Relaxed surfaces of CCa2 (P42/mnm)

Miller indices refer to the conventional cell with roughly a = 5.8 Å, c = 3.8 Å. A slab's termination, or an adsorbate's site, needn't be the most stable one. Unless it was free, the lattice is the bulk crystal's, which may come from another functional.

A (201) slab (10 C and 20 Ca atoms), relaxed in r2SCAN with the first 12 atoms held:
30
Lattice="5.9827 0 0 0 10.0058 0 0 0 28.2075" pbc="T T F"
Ca 4.835 4.135 12.027
C 0 6.429 12.305
Ca 1.148 8.722 12.584
Ca 4.139 0.739 13.225
C 2.991 3.033 13.504
Ca 1.844 5.326 13.783
Ca 4.835 7.35 14.424
C 0 9.643 14.703
Ca 1.148 1.93 14.982
Ca 4.139 3.954 15.623
C 2.991 6.247 15.902
Ca 1.844 8.54 16.181
Ca 3.184 3.73 8.372
Ca 2.077 9.775 8.845
C 1.094 2.167 8.929
C 0.769 3.333 9.342
Ca 4.999 0.925 9.842
Ca 0.867 5.847 10.051
Ca 4.152 7.606 10.876
C 3.114 9.845 11.041
Ca 2.006 2.159 11.427
Ca 4.997 0.511 16.781
C 0.123 2.831 17.166
Ca 1.161 5.07 17.332
Ca 3.858 6.829 18.157
Ca 2.008 1.745 18.365
C 3.76 9.343 18.866
C 4.085 0.503 19.278
Ca 5.068 2.9 19.363
Ca 0.192 8.945 19.835
